Crystal record: Ra4S3O (C2/m)

Ra4S3O was built from RaO (P63/mmc; itself a constructed crystal) by replacing 75% of the O by S in an ordered pattern.

The geometry is from r2SCAN (540 eV cutoff) under symmetry constraints. Values from the hybrid HSE06, PBEsol and the machine-learned potential PET-MAD-S 1.6+D3(BJ) follow a separate relaxation.

Computing times, on virtual CPUs of a shared Intel Xeon server
Method | k-points | One run
r2SCAN | 6×6×6 | 5 min on 2 CPUs
PBEsol | 6×6×6 | 4.1 min on 2 CPUs
r2SCAN+D4 | 6×6×6 | 2 min on 2 CPUs
HISS | 4×4×4 | 3.8 min on 4 CPUs
HSE06 | 4×4×4 | 3.9 min on 4 CPUs
PET-MAD-S 1.6+D3(BJ) | n/a | under 1 s on 1 CPU
One run is the wall time to compute the 8-atom cell from scratch, at fixed geometry with those k-points, plus any analysis of its bands, orbitals and charges, which differs between methods. Semilocal runs correct the energies, forces and stresses of HISS and HSE06 for a coarse k-mesh, and a single run's time leaves them out.

Spin-orbit coupling is left out of the properties listed below, though the crystal holds Ra. The formation energy's elemental references include the S8 molecule. The HSE06 k-mesh is coarse, which can put its gap about 0.05 eV off.

data_Ra4S3O
_symmetry_space_group_name_H-M 'C2/m'
_symmetry_Int_Tables_number 12
_cell_length_a 17.152
_cell_length_b 4.366
_cell_length_c 7.638
_cell_angle_alpha 90
_cell_angle_beta 115.93
_cell_angle_gamma 90
loop_
_atom_site_label
_atom_site_fract_x
_atom_site_fract_y
_atom_site_fract_z
S1 0.2532 0 0.2574
O1 0 0 0
S2 0 0.5 0.5
Ra1 0.1205 0 0.8062
Ra2 0.6144 0 0.2638

At 0 K, r2SCAN finds it unstable, with imaginary vibration at the zone centre (down to 33i cm⁻¹). Its r2SCAN energy of mixing from RaO and RaS in the P63/mmc structure is +88 meV/atom.

Band gap (eV): r2SCAN gives 2.46, HSE06 gives 2.97, PBEsol gives 1.97
Formation energy (eV/atom): r2SCAN gives −2.219, HSE06 gives −2.046, PBEsol gives −1.971
Volume per atom (Å³): r2SCAN gives 32.14, HSE06 gives 31.84, PBEsol gives 30.68, PET-MAD-S 1.6+D3(BJ) gives 32.57
Bulk modulus (GPa): PBEsol gives 43
Harmonic-mean electron mass (m_e): HSE06 gives 0.258
Harmonic-mean hole mass (m_e): r2SCAN gives 0.55, HSE06 gives 0.53

In r2SCAN the gap is nearly direct in this ordered cell; the valence edge is mainly S p and O p; the conduction edge is mainly Ra d.